Relaxed point defects in Hg3IrBr9 (P-3)

Each is one defect in a periodic cell, named by the atoms that it adds and removes. Nearby atoms may have rearranged, and its site needn't be the most stable one. Unless it was free, the lattice is the bulk crystal's, which may come from another functional.

One Hg vacancy (Br36Hg11Ir4, charge -2), relaxed in r2SCAN+rVV10:
51
Lattice="11.9436 0 0 5.9718 10.3435 0 0 0 12.3123" pbc="T T T"
Hg 10.106 3.289 0.062
Ir 5.944 3.451 0.126
Hg 15.946 7.161 0.16
Hg 9.7 10.253 0.256
Br 10.209 5.763 1.293
Br 13.741 5.987 1.311
Br 11.799 8.901 1.365
Br 4.252 2.379 1.602
Br 12.18 2.353 1.623
Br 7.751 2.576 1.592
Br 5.85 5.483 1.561
Br 7.82 8.907 1.732
Br 15.712 9.396 1.745
Br 9.974 1.506 4.366
Br 1.999 1.086 4.454
Br 12.022 5.025 4.488
Br 5.746 8.031 4.515
Br 10.077 7.994 4.633
Br 13.58 8.169 4.623
Br 6.055 1.399 4.823
Br 4.088 4.352 4.84
Br 7.633 4.544 4.84
Hg 11.935 2.638 5.792
Ir 11.875 6.998 6.037
Hg 7.81 6.914 6.123
Hg 15.868 6.944 6.1
Hg 8.263 0.24 6.184
Hg 3.571 0.071 6.338
Ir 5.918 3.417 6.265
Br 10.198 5.769 7.402
Br 13.681 5.994 7.424
Br 11.753 8.98 7.522
Br 4.213 2.33 7.718
Br 7.749 2.515 7.701
Br 5.802 5.411 7.751
Br 15.802 9.264 7.832
Br 7.785 8.934 7.864
Br 12.331 2.389 8.259
Br 9.986 1.342 10.615
Br 5.679 7.982 10.621
Br 2.206 0.857 10.669
Br 12.031 4.914 10.698
Br 10.116 7.806 10.73
Br 13.608 8.012 10.747
Br 6.061 1.401 11.027
Br 4.128 4.334 10.97
Br 7.638 4.548 10.968
Hg 1.917 3.197 12.105
Hg 7.768 7.067 12.15
Hg 8.171 0.092 12.22
Ir 11.914 6.897 12.185

One Hg vacancy (Br36Hg11Ir4), relaxed in r2SCAN+rVV10:
51
Lattice="11.9436 0 0 5.9718 10.3435 0 0 0 12.3123" pbc="T T T"
Hg 10.14 3.311 0.07
Ir 6.013 3.479 0.098
Hg 16.002 7.143 0.093
Hg 9.74 10.298 0.124
Br 10.224 5.847 1.319
Br 13.774 6.009 1.345
Br 11.861 8.967 1.334
Br 5.915 5.495 1.548
Br 4.296 2.402 1.55
Br 7.798 2.545 1.55
Br 15.777 9.404 1.643
Br 12.169 2.403 1.718
Br 7.933 9.111 1.801
Br 9.817 1.227 4.383
Br 5.671 8.014 4.421
Br 12.017 4.971 4.501
Br 7.554 4.489 4.68
Br 10.103 7.967 4.739
Br 13.571 8.069 4.674
Br 5.846 1.292 4.914
Br 4.078 4.332 4.866
Br 1.494 1.304 5.166
Hg 10.073 3.446 5.699
Hg 7.727 7.052 5.883
Ir 11.905 6.869 6.082
Ir 5.933 3.398 6.232
Hg 15.886 6.872 6.17
Hg 8.185 0.003 6.282
Hg 9.886 10.327 6.761
Br 12.501 1.877 7.189
Br 10.212 5.611 7.404
Br 13.702 5.802 7.44
Br 7.813 2.457 7.6
Br 6.021 5.443 7.649
Br 11.955 8.764 7.698
Br 4.273 2.432 7.792
Br 7.964 8.867 7.878
Br 15.899 9.13 7.856
Br 10.122 1.421 10.515
Br 2.187 1.043 10.596
Br 5.858 8.02 10.667
Br 12.053 4.913 10.76
Br 10.159 7.848 10.771
Br 13.684 7.992 10.764
Br 6.127 1.442 10.974
Br 4.198 4.413 10.976
Br 7.73 4.571 10.981
Hg 8.248 0.124 12.127
Hg 1.97 3.265 12.227
Ir 11.962 6.934 12.215
Hg 7.828 7.109 12.308

One Hg vacancy (Br36Hg11Ir4, charge +2), relaxed in r2SCAN+rVV10:
51
Lattice="11.9436 0 0 5.9718 10.3435 0 0 0 12.3123" pbc="T T T"
Hg 7.824 7.114 0.032
Hg 10.155 3.271 0.102
Ir 6.013 3.494 0.134
Hg 15.99 7.141 0.113
Hg 9.724 10.266 0.141
Br 13.782 6.036 1.347
Br 11.851 8.979 1.318
Br 10.243 5.841 1.354
Br 4.295 2.404 1.566
Br 7.798 2.552 1.574
Br 5.892 5.474 1.616
Br 15.734 9.431 1.626
Br 12.187 2.403 1.727
Br 7.93 9.086 1.831
Br 9.75 1.23 4.379
Br 12.118 4.955 4.365
Br 5.72 8.014 4.384
Br 13.622 8.089 4.622
Br 7.484 4.477 4.716
Br 10.16 7.871 4.68
Br 4.018 4.341 4.912
Br 5.731 1.297 4.989
Br 1.518 1.242 5.129
Hg 10.098 3.416 5.651
Hg 7.762 7.032 5.869
Ir 11.99 6.795 5.979
Hg 15.974 7.1 6.2
Hg 8.128 0.037 6.312
Ir 5.828 3.434 6.284
Hg 9.887 10.326 6.763
Br 12.534 1.893 7.132
Br 10.321 5.49 7.308
Br 13.798 5.788 7.321
Br 7.715 2.511 7.627
Br 11.958 8.677 7.635
Br 5.957 5.494 7.678
Br 8.011 8.837 7.847
Br 4.226 2.457 7.871
Br 15.864 9.243 7.913
Br 10.115 1.444 10.506
Br 2.227 1.013 10.606
Br 5.843 8.025 10.713
Br 13.641 7.986 10.748
Br 12.059 4.9 10.775
Br 10.148 7.81 10.767
Br 6.131 1.472 10.981
Br 4.203 4.434 11.015
Br 7.731 4.596 11.037
Hg 8.248 0.14 12.083
Hg 1.969 3.24 12.214
Ir 11.952 6.925 12.227

One Hg vacancy (Br36Hg11Ir4, charge -1, atomic moments summing to 0.9 μB), relaxed in r2SCAN+rVV10:
51
Lattice="11.9436 0 0 5.9718 10.3435 0 0 0 12.3123" pbc="T T T"
Hg 10.107 3.292 0.056
Ir 5.941 3.445 0.129
Hg 15.939 7.148 0.147
Hg 9.697 10.245 0.242
Br 10.212 5.766 1.294
Br 13.736 5.99 1.313
Br 11.8 8.91 1.356
Br 4.251 2.367 1.601
Br 12.17 2.352 1.633
Br 7.751 2.564 1.584
Br 5.839 5.464 1.579
Br 7.821 8.905 1.74
Br 15.71 9.387 1.731
Br 9.921 1.486 4.334
Br 2.016 1.075 4.454
Br 12.041 4.976 4.5
Br 5.748 7.981 4.52
Br 10.06 7.926 4.614
Br 13.551 8.131 4.604
Br 6.046 1.395 4.84
Br 4.087 4.318 4.873
Br 7.629 4.527 4.86
Hg 11.829 2.491 5.805
Ir 11.862 6.951 6.022
Hg 7.809 6.95 6.144
Hg 15.86 7.012 6.134
Hg 8.203 0.209 6.173
Hg 3.528 0.052 6.335
Ir 5.913 3.434 6.274
Br 10.188 5.75 7.39
Br 13.696 6.002 7.411
Br 11.733 8.969 7.478
Br 4.236 2.334 7.731
Br 7.743 2.555 7.698
Br 5.798 5.433 7.758
Br 15.805 9.339 7.805
Br 7.781 8.949 7.893
Br 12.435 2.468 8.226
Br 9.981 1.362 10.589
Br 5.679 7.968 10.617
Br 2.203 0.867 10.668
Br 12.029 4.917 10.701
Br 10.114 7.802 10.727
Br 13.604 8.015 10.738
Br 6.06 1.405 11.013
Br 4.123 4.336 10.982
Br 7.633 4.554 10.979
Hg 1.914 3.199 12.125
Hg 8.178 0.093 12.202
Ir 11.913 6.902 12.183
Hg 7.766 7.061 12.17

One Hg vacancy (Br36Hg11Ir4, charge +1, atomic moments summing to 0.9 μB), loosely relaxed in r2SCAN+rVV10:
51
Lattice="11.9436 0 0 5.9718 10.3435 0 0 0 12.3123" pbc="T T T"
Hg 7.837 7.12 0.005
Hg 10.146 3.297 0.055
Ir 6.021 3.486 0.11
Hg 16.005 7.14 0.09
Hg 9.74 10.294 0.125
Br 10.224 5.856 1.312
Br 13.775 6.012 1.333
Br 11.868 8.972 1.319
Br 4.299 2.412 1.557
Br 7.803 2.545 1.558
Br 5.918 5.492 1.569
Br 15.775 9.403 1.638
Br 12.157 2.408 1.714
Br 7.939 9.116 1.808
Br 9.779 1.228 4.387
Br 12.043 4.953 4.437
Br 5.706 8.008 4.411
Br 13.597 8.057 4.64
Br 7.512 4.479 4.711
Br 10.13 7.927 4.71
Br 4.047 4.328 4.915
Br 5.778 1.288 4.958
Br 1.487 1.314 5.187
Hg 10.076 3.427 5.696
Hg 7.746 7.043 5.897
Ir 11.94 6.826 6.03
Hg 15.933 6.985 6.187
Hg 8.167 0.006 6.28
Ir 5.873 3.408 6.273
Hg 9.88 10.324 6.754
Br 12.48 1.884 7.206
Br 10.252 5.562 7.362
Br 13.738 5.78 7.37
Br 7.765 2.477 7.615
Br 5.99 5.461 7.679
Br 11.968 8.724 7.657
Br 4.252 2.433 7.853
Br 7.982 8.868 7.866
Br 15.88 9.171 7.883
Br 10.115 1.41 10.499
Br 2.201 1.049 10.601
Br 5.871 8.018 10.674
Br 12.053 4.911 10.753
Br 10.163 7.85 10.759
Br 13.681 7.988 10.751
Br 6.131 1.452 10.981
Br 4.207 4.43 10.993
Br 7.741 4.572 10.997
Hg 8.25 0.129 12.123
Hg 1.972 3.266 12.229
Ir 11.962 6.935 12.206
